Relaxed point defects in SmBiS3 (Pnma)

Each is one defect in a periodic cell, named by the atoms that it adds and removes. Nearby atoms may have rearranged, and its site needn't be the most stable one. Unless it was free, the lattice is the bulk crystal's, which may come from another functional.

S in place of one Sm atom (Bi12S37Sm11, charge -1), loosely relaxed in r2SCAN+rVV10:
60
Lattice="0 0 10.819 10.9492 0 0 0 12.0738 0" pbc="T T T"
Bi 3.578 7.007 0.32
Bi 3.607 3.036 0.385
Bi 3.611 11.107 0.464
S 9.576 3.076 0.582
S 9.72 11.338 0.586
S 9.738 7.127 0.71
S 0.525 0.218 1.217
S 6.012 3.059 1.477
S 5.98 7.038 1.479
S 6.05 11.055 1.494
Sm 0.082 4.968 1.866
Sm 0.172 9.216 1.869
S 3.154 1.062 2.142
S 3.022 5.041 2.13
S 3.041 9.037 2.138
S 8.49 1.016 3.276
S 8.468 5.045 3.282
S 8.503 9.104 3.264
Sm 5.635 0.999 3.582
Sm 5.561 5.03 3.582
Sm 5.588 9.048 3.562
S 0.509 7.053 3.941
S 0.519 3.096 4.029
S 0.493 11.021 4.063
S 4.204 11.064 4.749
S 4.17 3.005 4.764
S 4.186 7.043 4.762
Bi 9.04 2.997 5.009
Bi 9.047 7.075 5.046
Bi 9.003 11.128 5.033
Bi 1.855 1.013 5.594
Bi 1.874 9.058 5.719
Bi 1.812 4.975 5.763
S 6.718 5.012 6.096
S 6.734 9.052 6.098
S 6.71 1.008 6.153
S 10.418 1.032 6.851
S 10.376 5.087 6.911
S 10.407 8.996 6.862
Sm 5.279 3.02 7.313
Sm 5.335 7.022 7.298
Sm 5.33 11.067 7.308
S 2.365 2.933 7.547
S 2.405 11.117 7.464
S 2.444 7.063 7.552
S 7.844 2.997 8.67
S 7.947 6.983 8.719
S 7.909 11.029 8.781
Sm 10.79 11.015 8.781
Sm 10.747 3.071 8.928
Sm 10.874 7.056 8.985
S 4.929 0.996 9.393
S 4.948 5.027 9.39
S 4.951 9.018 9.382
S 1.275 9.143 10.138
S 1.266 0.934 10.171
S 1.273 5 10.167
Bi 7.382 1.029 10.514
Bi 7.475 4.893 10.547
Bi 7.333 8.882 10.486

S in place of one Sm atom (Bi12S37Sm11, charge -3), loosely relaxed in r2SCAN+rVV10:
60
Lattice="0 0 10.819 10.9492 0 0 0 12.0738 0" pbc="T T T"
Bi 3.6 7.088 0.303
Bi 3.66 3.062 0.424
Bi 3.428 11.176 0.531
S 0.651 0.238 0.597
S 9.609 3.083 0.568
S 9.279 10.711 0.627
S 9.689 7.02 0.735
S 6.097 3.092 1.505
S 5.977 7.063 1.513
S 5.962 11.056 1.488
Sm 0.109 4.935 1.872
Sm 0.087 9.133 1.892
S 3.219 1.144 2.21
S 3.023 5.09 2.153
S 3.001 9.075 2.166
S 8.544 0.982 3.277
S 8.492 5.041 3.332
S 8.489 9.018 3.375
Sm 5.685 1.023 3.568
Sm 5.581 5.061 3.569
Sm 5.579 9.073 3.568
S 0.52 3.064 4.035
S 0.469 7.039 3.975
S 0.502 11.008 4.046
S 4.211 3.034 4.76
S 4.197 7.069 4.784
S 4.2 11.108 4.752
Bi 9.043 2.964 5.019
Bi 9.043 11.103 5.085
Bi 9.022 7.051 5.171
Bi 1.84 0.99 5.623
Bi 1.857 5.019 5.686
Bi 1.832 9.082 5.745
S 6.706 1.036 6.145
S 6.718 5.055 6.099
S 6.703 9.092 6.117
S 10.413 1.005 6.877
S 10.427 5.078 6.89
S 10.41 9.053 6.937
Sm 5.307 3.057 7.318
Sm 5.327 7.074 7.344
Sm 5.279 11.099 7.329
S 2.392 2.999 7.485
S 2.42 7.028 7.539
S 2.373 11.09 7.494
S 7.865 3.004 8.681
S 7.978 7.002 8.695
S 7.858 11.073 8.666
Sm 10.768 3.116 8.901
Sm 10.839 7.054 8.993
Sm 10.822 11.129 9.111
S 4.844 9.066 9.328
S 4.993 1.046 9.414
S 4.976 5.069 9.391
S 1.604 1.274 9.878
S 1.296 5.031 10.171
S 1.279 9.03 10.169
Bi 7.425 0.953 10.5
Bi 7.525 4.939 10.548
Bi 7.37 9.054 10.509

S in place of one Sm atom (Bi12S37Sm11, charge -5), loosely relaxed in r2SCAN+rVV10:
60
Lattice="0 0 10.819 10.9492 0 0 0 12.0738 0" pbc="T T T"
Bi 3.543 3.01 0.319
Bi 3.517 7.058 0.28
S 9.714 11.29 0.334
Bi 3.193 11.243 0.511
S 9.643 3.09 0.581
S 9.665 7.084 0.734
S 5.998 3.052 1.435
S 5.943 7.062 1.416
S 5.89 11.095 1.412
S 0.291 11.815 1.587
Sm 0.128 5.018 1.939
Sm 0.144 9.15 1.989
S 3.071 5.055 2.114
S 3.047 9.04 2.148
S 3.137 1.159 2.212
S 8.465 4.806 3.198
S 8.484 9.393 3.166
S 8.562 0.985 3.318
Sm 5.695 0.993 3.534
Sm 5.632 8.989 3.525
Sm 5.633 5.133 3.552
S 0.526 7.069 3.89
S 0.569 3.072 4.021
S 0.637 10.907 4.337
S 4.294 3.019 4.723
Bi 8.16 7.073 4.736
S 4.291 11.083 4.727
S 4.154 7.044 4.83
Bi 9.107 2.993 5.029
Bi 9.082 11.101 5.095
Bi 1.954 1.06 5.654
Bi 1.778 5.114 5.699
Bi 1.821 8.961 5.751
S 6.757 1.018 6.14
S 6.755 5.044 6.135
S 6.73 9.069 6.144
S 10.487 1.063 6.838
S 10.413 5.03 6.953
S 10.433 9.008 6.982
Sm 5.327 3.032 7.305
Sm 5.355 11.094 7.317
S 2.466 3.104 7.435
Sm 5.289 7.026 7.368
S 2.538 11.06 7.457
S 2.432 6.973 7.649
S 7.903 2.971 8.683
S 7.931 11.034 8.745
S 7.896 6.999 8.765
Sm 0.044 11.097 8.762
Sm 10.878 3.038 8.942
Sm 10.785 7.033 8.963
S 4.95 1.028 9.357
S 4.98 5.006 9.379
S 4.93 9.047 9.357
S 1.499 1.109 9.839
S 1.283 5.053 10.233
S 1.266 9.044 10.192
Bi 7.383 0.954 10.524
Bi 7.312 8.949 10.51
Bi 7.552 4.81 10.612

S in place of one Sm atom (Bi12S37Sm11, charge -2, atomic moments summing to 0.7 μB), loosely relaxed in r2SCAN+rVV10:
60
Lattice="0 0 10.819 10.9492 0 0 0 12.0738 0" pbc="T T T"
Bi 3.622 7.067 0.319
Bi 3.645 3.069 0.388
S 9.443 10.96 0.507
Bi 3.53 11.142 0.486
S 9.593 3.068 0.591
S 9.745 7.089 0.728
S 0.665 0.213 1.234
S 6.055 3.098 1.471
S 6 7.062 1.492
S 6.006 11.067 1.483
Sm 0.144 9.246 1.842
Sm 0.103 4.959 1.864
S 3.036 5.075 2.13
S 3.037 9.051 2.148
S 3.23 1.141 2.168
S 8.521 0.995 3.274
S 8.486 5.038 3.3
S 8.505 9.07 3.304
Sm 5.674 1.031 3.576
Sm 5.573 5.062 3.576
Sm 5.59 9.066 3.555
S 0.521 3.091 4.036
S 0.504 7.046 3.959
S 0.501 11.013 4.068
S 4.194 11.102 4.724
S 4.191 3.034 4.768
S 4.196 7.071 4.779
Bi 9.046 2.986 5.023
Bi 9.012 11.115 5.045
Bi 9.043 7.059 5.086
Bi 1.852 1.007 5.603
Bi 1.864 9.052 5.717
Bi 1.822 4.982 5.759
S 6.702 1.039 6.148
S 6.722 5.05 6.1
S 6.712 9.098 6.095
S 10.417 1.02 6.868
S 10.393 5.07 6.921
S 10.409 8.992 6.881
Sm 5.295 3.053 7.318
Sm 5.349 7.072 7.326
Sm 5.267 11.102 7.299
S 2.378 2.937 7.546
S 2.369 11.113 7.467
S 2.443 7.051 7.552
S 7.824 11.081 8.644
S 7.861 3.021 8.678
S 7.983 7.045 8.715
Sm 10.741 10.992 8.846
Sm 10.755 3.057 8.945
Sm 10.875 7.04 9.002
S 4.937 1.033 9.396
S 4.981 5.066 9.391
S 4.914 9.076 9.364
S 1.294 9.117 10.126
S 1.231 0.918 10.173
S 1.288 4.986 10.165
Bi 7.413 1 10.491
Bi 7.51 4.966 10.54
Bi 7.404 9.084 10.484

S in place of one Bi atom (Bi11S37Sm12, charge +1), relaxed in r2SCAN+rVV10:
60
Lattice="0 0 10.819 10.9492 0 0 0 12.0738 0" pbc="T T T"
Bi 3.589 7.052 0.319
Bi 3.587 2.988 0.371
Bi 3.59 11.116 0.374
S 9.686 7.044 0.615
S 9.627 3.033 0.715
S 9.632 11.059 0.706
S 6 7.045 1.412
S 6.001 3.015 1.466
S 6.003 11.078 1.465
Sm 0.122 5.03 1.823
Sm 0.124 9.066 1.819
Sm 0.11 1.01 1.959
S 3.036 1.016 2.148
S 3.028 5.044 2.095
S 3.034 9.054 2.095
S 8.493 0.999 3.275
S 8.521 5.108 3.291
S 8.528 8.971 3.286
Sm 5.597 5.024 3.529
Sm 5.605 9.049 3.528
Sm 5.548 0.999 3.597
S 0.545 3.085 3.919
S 0.55 10.995 3.911
S 0.526 7.038 4.023
S 4.177 7.04 4.709
S 4.209 3.061 4.782
S 4.219 11.014 4.774
Bi 9.094 10.976 4.944
Bi 9.081 3.109 4.955
Bi 8.951 7.042 5.244
Bi 1.865 5.055 5.549
Bi 1.871 8.962 5.541
S 6.813 1.018 6.084
S 6.78 5.08 6.06
S 6.786 9.014 6.059
S 1.744 1.008 6.453
S 10.459 4.997 6.84
S 10.47 9.078 6.837
S 10.629 1.005 6.868
Sm 5.425 11.092 7.242
Sm 5.417 3.011 7.251
Sm 5.308 7.05 7.27
S 2.422 7.035 7.44
S 2.336 2.729 7.524
S 2.356 11.399 7.518
S 7.929 2.994 8.692
S 7.911 7.035 8.673
S 7.933 11.08 8.69
Sm 10.859 7.033 8.891
Sm 10.77 3.024 9.039
Sm 10.779 11.044 9.029
S 4.962 1.005 9.349
S 4.922 5.004 9.311
S 4.919 9.082 9.311
S 1.304 4.999 10.086
S 1.307 9.073 10.084
S 1.205 1 10.234
Bi 7.347 5.026 10.445
Bi 7.35 9.042 10.438
Bi 7.352 0.997 10.513

Sm in place of one S atom (Bi12S35Sm13, charge +1), loosely relaxed in r2SCAN+rVV10:
60
Lattice="0 0 10.819 10.9492 0 0 0 12.0738 0" pbc="T T T"
Bi 3.615 6.748 0.35
S 9.653 3.162 0.64
S 9.551 11.078 0.641
S 9.682 7.101 0.66
Bi 3.59 2.62 0.809
S 6.105 3.041 1.519
S 6.029 6.979 1.488
S 5.852 11.176 1.599
Sm 10.743 1.107 1.898
Sm 0.161 5.104 1.884
Sm 0.068 9.081 1.878
S 3.038 4.94 2.231
S 2.929 8.763 2.205
Sm 3.034 11.397 2.324
S 8.544 5.066 3.314
S 8.536 9.11 3.358
S 8.516 1.022 3.45
Sm 5.653 9.028 3.462
Sm 5.824 1.113 3.586
Sm 5.623 5.025 3.576
S 0.649 11.216 3.74
S 0.51 3.069 3.925
S 0.477 7.06 3.991
S 4.265 11.161 4.693
S 4.25 2.981 4.794
S 4.297 7.057 4.805
Bi 9.024 7.051 5.099
Bi 9.078 3.142 5.162
Bi 8.755 11.023 5.332
Bi 1.87 9.032 5.603
Bi 1.845 1.197 5.724
Bi 1.962 5.102 5.768
S 6.732 9.215 6.049
S 6.824 5.011 6.096
S 6.778 0.896 6.185
S 10.425 9.09 6.806
S 10.42 1.109 6.906
S 10.478 5.057 6.887
Sm 5.405 3.021 7.336
Sm 5.445 7.047 7.312
S 2.257 11.128 7.267
Sm 5.186 11.074 7.429
S 2.457 7.144 7.487
S 2.471 3.074 7.562
S 7.961 2.97 8.723
S 7.999 7.084 8.693
S 7.829 11.017 8.737
Sm 10.87 7.093 8.935
Sm 10.727 11.114 8.898
Sm 10.921 3.059 8.988
S 4.973 5.07 9.302
S 4.983 1.13 9.387
S 5.04 8.868 9.404
S 1.263 9.18 10.136
Bi 3.403 10.983 10.096
S 1.303 5.124 10.171
S 1.3 0.92 10.351
Bi 7.357 4.978 10.437
Bi 7.34 0.935 10.544
Bi 7.445 8.967 10.542

Sm in place of one S atom (Bi12S35Sm13, charge +3), loosely relaxed in r2SCAN+rVV10:
60
Lattice="0 0 10.819 10.9492 0 0 0 12.0738 0" pbc="T T T"
Bi 3.599 6.659 0.259
S 9.63 3.16 0.675
S 9.646 7.089 0.657
S 9.523 11.021 0.656
Bi 3.616 2.651 0.804
S 6.125 3.09 1.503
S 6 7.018 1.453
S 5.676 11.266 1.516
Sm 10.662 1.081 1.932
Sm 0.148 5.083 1.908
Sm 0.086 9.07 1.895
S 2.971 9.013 1.972
S 3.04 4.942 2.2
Sm 2.979 11.611 2.419
S 8.573 5.04 3.346
S 8.553 9.063 3.31
S 8.471 0.99 3.443
Sm 5.639 9.085 3.383
Sm 5.607 5.077 3.549
Sm 5.804 1.199 3.578
S 0.605 11.193 3.813
S 0.547 2.978 4.004
S 0.547 7.079 4.022
S 4.219 7.149 4.714
S 4.245 11.224 4.693
S 4.196 3.036 4.815
Bi 9.032 7.017 5.097
Bi 9.05 3.089 5.215
Bi 8.922 10.949 5.216
Bi 1.921 8.928 5.722
Bi 1.887 1.259 5.85
Bi 1.935 5.049 5.758
S 6.786 9.162 5.947
S 6.799 5.037 6.073
S 6.841 1.055 6.153
S 10.466 9.116 6.844
S 10.455 4.996 6.897
S 10.465 1.052 6.975
Sm 5.408 7.057 7.22
Sm 5.439 11.125 7.25
Sm 5.375 3.042 7.36
S 2.448 7.061 7.521
S 2.46 3.101 7.631
S 2.543 11.067 7.562
S 7.936 3.008 8.738
S 7.935 7.137 8.688
S 7.899 11.035 8.71
Sm 10.786 7.02 8.903
Sm 10.729 11.097 8.955
Sm 10.912 3.009 9.057
S 5.056 8.989 9.249
S 4.906 0.969 9.319
S 4.982 5.111 9.303
S 1.189 9.054 10.118
Bi 3.319 10.682 10.128
S 1.278 5.109 10.192
S 1.332 0.845 10.511
Bi 7.258 0.964 10.471
Bi 7.38 5.033 10.467
Bi 7.489 9.014 10.56

Sm in place of one S atom (Bi12S35Sm13, charge +5), loosely relaxed in r2SCAN+rVV10:
60
Lattice="0 0 10.819 10.9492 0 0 0 12.0738 0" pbc="T T T"
S 1.668 0.915 0.112
Bi 3.597 3.318 0.088
Bi 3.645 7.004 0.323
S 9.629 3.129 0.642
S 9.571 11.067 0.637
S 9.675 7.033 0.66
S 5.947 3.025 1.434
S 6.021 7.07 1.461
S 5.583 11.317 1.533
Sm 0.168 5.058 1.921
Sm 0.038 9.062 1.896
Sm 10.623 1.076 2.004
S 3.07 5.056 2.086
S 2.931 8.962 2.124
Sm 2.939 11.544 2.414
S 8.557 5.004 3.323
S 8.533 9.049 3.318
Sm 5.631 9.089 3.43
S 8.458 0.97 3.485
Sm 5.587 5.051 3.504
Sm 5.818 1.148 3.642
S 0.585 11.157 3.867
S 0.568 2.973 4.018
S 0.533 7.057 4.05
S 4.131 2.972 4.693
S 4.202 7.112 4.712
S 4.225 11.226 4.727
Bi 9.002 6.991 5.084
Bi 9.057 3.077 5.193
Bi 8.955 10.893 5.247
Bi 1.907 8.866 5.714
Bi 1.908 5.035 5.79
Bi 1.876 1.192 5.858
S 6.767 5.014 6.039
S 6.788 9.119 5.974
S 6.864 1.052 6.181
S 10.436 4.998 6.922
S 10.456 9.089 6.892
S 10.47 1.021 7.024
Sm 5.397 7.046 7.2
Sm 5.462 11.111 7.24
Sm 5.363 3.029 7.257
S 2.455 7.036 7.543
S 2.461 3.055 7.643
S 2.536 11.081 7.592
S 7.887 3.001 8.748
S 7.921 7.021 8.706
S 7.924 11.015 8.7
Sm 10.823 7.018 8.924
Sm 10.828 3.043 8.978
Sm 10.763 11.064 8.957
S 4.918 1.001 9.272
S 5.063 8.961 9.254
S 4.983 5.06 9.364
Bi 3.372 10.821 10.085
S 1.319 5.033 10.181
S 1.237 9.066 10.161
Bi 7.252 0.95 10.493
Bi 7.485 8.961 10.481
Bi 7.456 4.942 10.561

Sm in place of one S atom (Bi12S35Sm13, charge -1), relaxed in r2SCAN+rVV10:
60
Lattice="0 0 10.819 10.9492 0 0 0 12.0738 0" pbc="T T T"
Bi 3.584 7.062 0.264
S 9.582 3.116 0.514
S 9.588 10.969 0.525
S 9.607 7.045 0.638
Bi 3.508 11.252 0.743
Bi 3.419 2.872 0.774
S 6.021 3.013 1.429
S 6.013 7.052 1.408
S 6.076 11.064 1.424
Sm 10.662 1.02 1.677
Sm 0.102 5.044 1.832
Sm 0.115 9.045 1.826
S 3.013 5.158 2.146
S 3.026 8.986 2.134
S 8.52 5.001 3.26
S 8.531 9.059 3.264
Sm 5.881 1 3.394
S 8.53 0.984 3.358
Sm 5.6 5.023 3.438
Sm 5.61 9.055 3.444
Sm 2.504 1.005 3.647
S 0.475 2.936 3.767
S 0.484 11.142 3.76
S 0.472 7.043 3.872
S 4.264 2.911 4.646
S 4.27 11.173 4.648
S 4.238 7.052 4.723
Bi 9.03 7.019 5.001
Bi 9.044 3.034 5.135
Bi 9.029 10.992 5.145
Bi 1.955 5.102 5.631
Bi 1.967 8.994 5.63
S 6.795 1.012 6.037
S 6.757 5.034 5.956
S 6.768 9.085 5.969
Bi 2.002 1.018 6.83
S 10.473 4.986 6.773
S 10.475 9.084 6.769
S 10.331 1.003 6.906
Sm 5.392 3.063 7.267
Sm 5.378 7.051 7.256
Sm 5.391 11.048 7.277
S 2.389 7.046 7.397
S 2.617 3.543 7.605
S 2.605 10.569 7.606
S 7.96 3.057 8.573
S 7.978 7.032 8.583
S 7.96 11.032 8.58
Sm 0.019 3.027 8.924
Sm 10.796 7.023 8.924
Sm 0.004 11.018 8.93
S 4.888 1.015 9.207
S 4.999 5.106 9.267
S 5.012 8.988 9.268
Bi 7.276 1.017 10.211
S 1.248 5.1 10.172
S 1.254 8.955 10.161
S 1.331 0.983 10.325
Bi 7.345 5.055 10.377
Bi 7.367 9.025 10.38

Sm in place of one S atom (Bi12S35Sm13, charge -3), relaxed in r2SCAN+rVV10:
60
Lattice="0 0 10.819 10.9492 0 0 0 12.0738 0" pbc="T T T"
Bi 3.797 3.01 0.182
Bi 3.806 11.106 0.186
Bi 3.538 7.055 0.59
S 9.744 2.977 0.789
S 9.647 7.04 0.777
S 9.758 11.107 0.787
S 6.086 3.173 1.533
S 6.09 10.926 1.538
S 6.018 7.048 1.574
S 3.247 1.026 1.906
Sm 0.124 5.034 1.927
Sm 0.126 9.05 1.932
Sm 0.254 1.006 2.027
S 2.971 5.119 2.285
S 2.969 8.982 2.291
Sm 5.849 1.009 3.367
S 8.71 0.992 3.421
S 8.533 4.973 3.405
S 8.539 9.078 3.402
Sm 5.565 5.067 3.524
Sm 5.56 9.029 3.522
S 0.522 3.122 4.038
S 0.468 7.037 4.023
S 0.524 10.968 4.043
S 4.316 2.922 4.727
S 4.321 11.173 4.731
Bi 2.308 1.008 4.801
S 4.167 7.042 4.892
Bi 9.114 3.001 5.244
Bi 9.014 7.017 5.184
Bi 9.105 11.033 5.24
Bi 1.942 5.16 5.704
Bi 1.946 8.926 5.707
S 6.86 1.019 6.029
S 6.757 5.19 6.024
S 6.766 8.915 6.017
S 10.499 5.054 6.9
S 10.501 9.027 6.898
S 10.711 0.999 7.074
Sm 5.559 3.156 7.224
Sm 5.57 10.95 7.226
Sm 5.32 7.059 7.419
S 2.391 7.044 7.567
S 2.745 3.595 7.688
S 2.75 10.496 7.687
Sm 2.585 1.009 7.965
S 8.043 3.199 8.632
S 8.052 10.88 8.637
S 7.976 7.047 8.729
Sm 10.722 3.074 9.048
Sm 10.806 7.032 9.041
Sm 10.735 10.983 9.045
S 5.101 5.08 9.419
S 5.103 9.022 9.429
Bi 5.582 1.015 9.571
S 1.219 1.001 10.222
S 1.235 5.069 10.24
S 1.238 8.992 10.245
Bi 7.502 4.955 10.486
Bi 7.508 9.123 10.49

Sm in place of one S atom (Bi12S35Sm13, charge +2, atomic moments summing to 0.7 μB), loosely relaxed in r2SCAN+rVV10:
60
Lattice="0 0 10.819 10.9492 0 0 0 12.0738 0" pbc="T T T"
Bi 3.604 6.721 0.303
S 9.636 3.162 0.655
S 9.66 7.086 0.66
S 9.534 11.053 0.652
Bi 3.607 2.654 0.802
S 6.118 3.069 1.506
S 6.012 7.004 1.464
S 5.762 11.228 1.558
Sm 10.691 1.101 1.927
Sm 0.158 5.092 1.898
Sm 0.074 9.064 1.884
S 2.943 8.877 2.117
S 3.046 4.95 2.209
Sm 2.987 11.5 2.377
S 8.559 5.049 3.331
S 8.545 9.069 3.323
S 8.481 1.005 3.441
Sm 5.635 9.058 3.411
Sm 5.803 1.167 3.583
Sm 5.616 5.059 3.565
S 0.602 11.193 3.801
S 0.522 3.029 3.961
S 0.515 7.068 4.012
S 4.261 11.199 4.687
S 4.213 3.024 4.804
S 4.26 7.106 4.765
Bi 9.031 7.013 5.098
Bi 9.062 3.099 5.187
Bi 8.882 10.952 5.239
Bi 1.905 8.972 5.67
Bi 1.869 1.195 5.804
Bi 1.948 5.056 5.766
S 6.774 9.179 5.983
S 6.811 5.027 6.087
S 6.814 1.005 6.167
S 10.455 9.111 6.827
S 10.445 1.076 6.946
S 10.465 5.024 6.892
Sm 5.378 3.044 7.347
Sm 5.426 7.055 7.269
Sm 5.36 11.103 7.296
S 2.422 11.118 7.419
S 2.453 7.099 7.507
S 2.46 3.072 7.602
S 7.936 2.985 8.734
S 7.973 7.108 8.682
S 7.878 11.028 8.715
Sm 10.833 7.054 8.927
Sm 10.735 11.107 8.934
Sm 10.908 3.039 9.022
S 4.931 1.021 9.341
S 4.977 5.102 9.308
S 5.045 8.952 9.315
S 1.222 9.118 10.132
Bi 3.353 10.871 10.142
S 1.293 5.11 10.181
S 1.313 0.893 10.45
Bi 7.296 0.939 10.512
Bi 7.369 5.004 10.452
Bi 7.456 8.988 10.531

Sm in place of one S atom (Bi12S35Sm13, charge +4, atomic moments summing to 0.7 μB), loosely relaxed in r2SCAN+rVV10:
60
Lattice="0 0 10.819 10.9492 0 0 0 12.0738 0" pbc="T T T"
S 1.633 0.937 0.03
Bi 3.595 3.333 0.075
Bi 3.631 7.054 0.366
S 9.629 3.127 0.631
S 9.585 11.077 0.636
S 9.687 7.038 0.655
S 5.944 3.021 1.435
S 6.021 7.063 1.471
S 5.67 11.287 1.576
Sm 0.167 5.061 1.918
Sm 0.03 9.057 1.901
Sm 10.655 1.088 1.99
S 3.068 5.053 2.09
S 2.905 8.862 2.253
Sm 2.941 11.474 2.343
S 8.538 5.013 3.31
S 8.526 9.056 3.333
S 8.472 0.98 3.476
Sm 5.59 5.041 3.518
Sm 5.631 9.071 3.461
Sm 5.823 1.13 3.641
S 0.581 11.162 3.862
S 0.546 3.014 3.97
S 0.499 7.035 4.036
S 4.148 2.965 4.686
S 4.227 11.217 4.703
S 4.233 7.077 4.753
Bi 9 6.986 5.086
Bi 9.073 3.087 5.166
Bi 8.92 10.915 5.261
Bi 1.893 8.928 5.698
Bi 1.863 1.122 5.832
Bi 1.917 5.04 5.789
S 6.77 9.143 6.01
S 6.777 5.007 6.051
S 6.844 1.005 6.187
S 10.447 5.01 6.925
S 10.444 9.087 6.884
S 10.448 1.035 7
Sm 5.371 3.023 7.247
Sm 5.411 7.043 7.233
Sm 5.383 11.1 7.286
S 2.458 7.064 7.533
S 2.421 11.09 7.457
S 2.466 3.027 7.626
S 7.902 2.995 8.738
S 7.95 7.008 8.703
S 7.904 11.015 8.711
Sm 10.855 7.042 8.931
Sm 10.777 11.073 8.947
Sm 10.838 3.042 8.965
S 4.95 1.064 9.294
S 5.071 8.925 9.303
S 4.98 5.059 9.357
Bi 3.414 10.91 10.132
S 1.319 5.036 10.174
S 1.269 9.103 10.183
Bi 7.283 0.948 10.511
Bi 7.45 4.932 10.545
Bi 7.482 8.948 10.476

Sm in place of one S atom (Bi12S35Sm13, charge -2, atomic moments summing to 0.7 μB), relaxed in r2SCAN+rVV10:
60
Lattice="0 0 10.819 10.9492 0 0 0 12.0738 0" pbc="T T T"
Bi 3.77 3.046 0.271
Bi 3.781 11.072 0.271
Bi 3.564 7.055 0.594
S 9.7 3.032 0.741
S 9.714 11.056 0.735
S 9.658 7.04 0.762
S 6.075 3.155 1.557
S 6.038 7.046 1.578
S 6.08 10.941 1.561
Sm 0.091 1.007 1.925
Sm 0.138 5.04 1.911
Sm 0.14 9.048 1.912
S 3.107 1.022 2.043
S 2.982 5.13 2.303
S 2.98 8.969 2.307
Sm 5.842 1.007 3.401
S 8.66 0.99 3.407
S 8.556 4.959 3.408
S 8.562 9.091 3.401
Sm 5.591 5.07 3.536
Sm 5.586 9.021 3.532
S 0.554 3.047 3.984
S 0.468 7.04 4.004
S 0.553 11.038 3.985
S 4.329 2.931 4.749
S 4.335 11.161 4.75
Bi 2.336 1.012 4.855
S 4.183 7.041 4.902
Bi 9.139 2.986 5.238
Bi 9.014 7.016 5.181
Bi 9.133 11.042 5.23
Bi 1.949 5.176 5.67
Bi 1.956 8.915 5.668
S 6.877 1.019 6.047
S 6.77 5.189 6.037
S 6.779 8.915 6.03
S 10.503 5.055 6.871
S 10.509 9.025 6.867
S 10.788 1.002 7.016
Sm 5.577 3.158 7.247
Sm 5.589 10.95 7.247
Sm 5.327 7.06 7.435
S 2.388 7.046 7.544
S 2.715 3.559 7.635
S 2.725 10.531 7.631
Sm 2.637 1.009 8.071
S 8.047 3.186 8.624
S 8.056 10.891 8.628
S 7.963 7.045 8.74
Sm 10.736 3.091 9.004
Sm 10.814 7.034 9.03
Sm 10.747 10.972 8.996
S 5.068 5.051 9.441
S 5.071 9.048 9.451
Bi 5.553 1.013 9.637
S 1.182 1.003 10.224
S 1.26 5.063 10.226
S 1.259 9.002 10.227
Bi 7.5 4.943 10.485
Bi 7.506 9.135 10.487

Bi in place of one S atom (Bi13S35Sm12, charge -1), relaxed in r2SCAN+rVV10:
60
Lattice="0 0 10.819 10.9492 0 0 0 12.0738 0" pbc="T T T"
Bi 3.621 7.049 0.293
Bi 3.535 3.057 0.375
Bi 3.529 11.044 0.371
S 9.609 3.114 0.639
S 9.609 10.99 0.637
S 9.699 7.05 0.687
S 6.015 3.034 1.443
S 6.026 7.043 1.434
S 6.013 11.047 1.435
Sm 10.816 1.017 1.81
Sm 0.143 5.042 1.878
Sm 0.141 9.065 1.877
S 3.053 5.094 2.106
S 3.051 9.004 2.104
Bi 2.867 1.012 2.424
S 8.532 5.038 3.301
S 8.53 9.038 3.3
S 8.491 0.998 3.368
Sm 5.627 5.026 3.513
Sm 5.626 9.044 3.512
Sm 5.717 0.995 3.618
S 0.464 3.032 3.976
S 0.532 7.047 3.959
S 0.465 11.06 3.975
S 4.239 7.037 4.726
S 4.262 3.037 4.765
S 4.259 11.031 4.761
Bi 9.035 3.072 5.141
Bi 9.051 7.039 5.086
Bi 9.036 11.006 5.141
Bi 1.869 1.007 5.746
Bi 1.921 5.033 5.719
Bi 1.925 9.051 5.715
S 6.792 5.025 6.049
S 6.79 9.067 6.049
S 6.769 1.009 6.158
S 10.457 5.04 6.849
S 10.46 9.045 6.848
S 10.409 1.007 6.862
Sm 5.353 3.04 7.302
Sm 5.41 7.049 7.25
Sm 5.349 11.059 7.301
S 2.425 3.042 7.507
S 2.463 7.047 7.499
S 2.426 11.057 7.505
S 7.913 3.011 8.684
S 8 7.035 8.676
S 7.909 11.06 8.684
Sm 10.818 3.018 8.941
Sm 10.816 11.054 8.938
Sm 10.855 7.037 8.965
S 4.92 1.006 9.332
S 5.01 5.106 9.278
S 5.012 8.979 9.282
S 1.183 0.999 10.124
S 1.278 5.019 10.157
S 1.278 9.058 10.152
Bi 7.291 0.998 10.448
Bi 7.376 5.023 10.454
Bi 7.376 9.054 10.46
